Relaxed crystal structures

YTa2Os3 (P4/mmm), relaxed in r2SCAN:
{"group": "P4/mmm", "cell": {"a": 3.163, "c": 10.483}, "sites": [["Y", "1a", 0, 0, 0], ["Ta", "2g", 0, 0, 0.341], ["Os", "1d", 0.5, 0.5, 0.5], ["Os", "2h", 0.5, 0.5, 0.2059]]}

YTa2Ru3 (P4/mmm), relaxed in r2SCAN:
{"group": "P4/mmm", "cell": {"a": 3.16, "c": 10.363}, "sites": [["Y", "1a", 0, 0, 0], ["Ta", "2g", 0, 0, 0.3407], ["Ru", "1d", 0.5, 0.5, 0.5], ["Ru", "2h", 0.5, 0.5, 0.2063]]}

YTa2Ru3 (P-3m1), relaxed in r2SCAN:
{"group": "P-3m1", "cell": {"a": 4.53, "c": 5.673}, "sites": [["Y", "1a", 0, 0, 0], ["Ta", "2d", "1/3", "2/3", 0.347], ["Ru", "1b", 0, 0, 0.5], ["Ru", "2d", "1/3", "2/3", 0.8143]]}
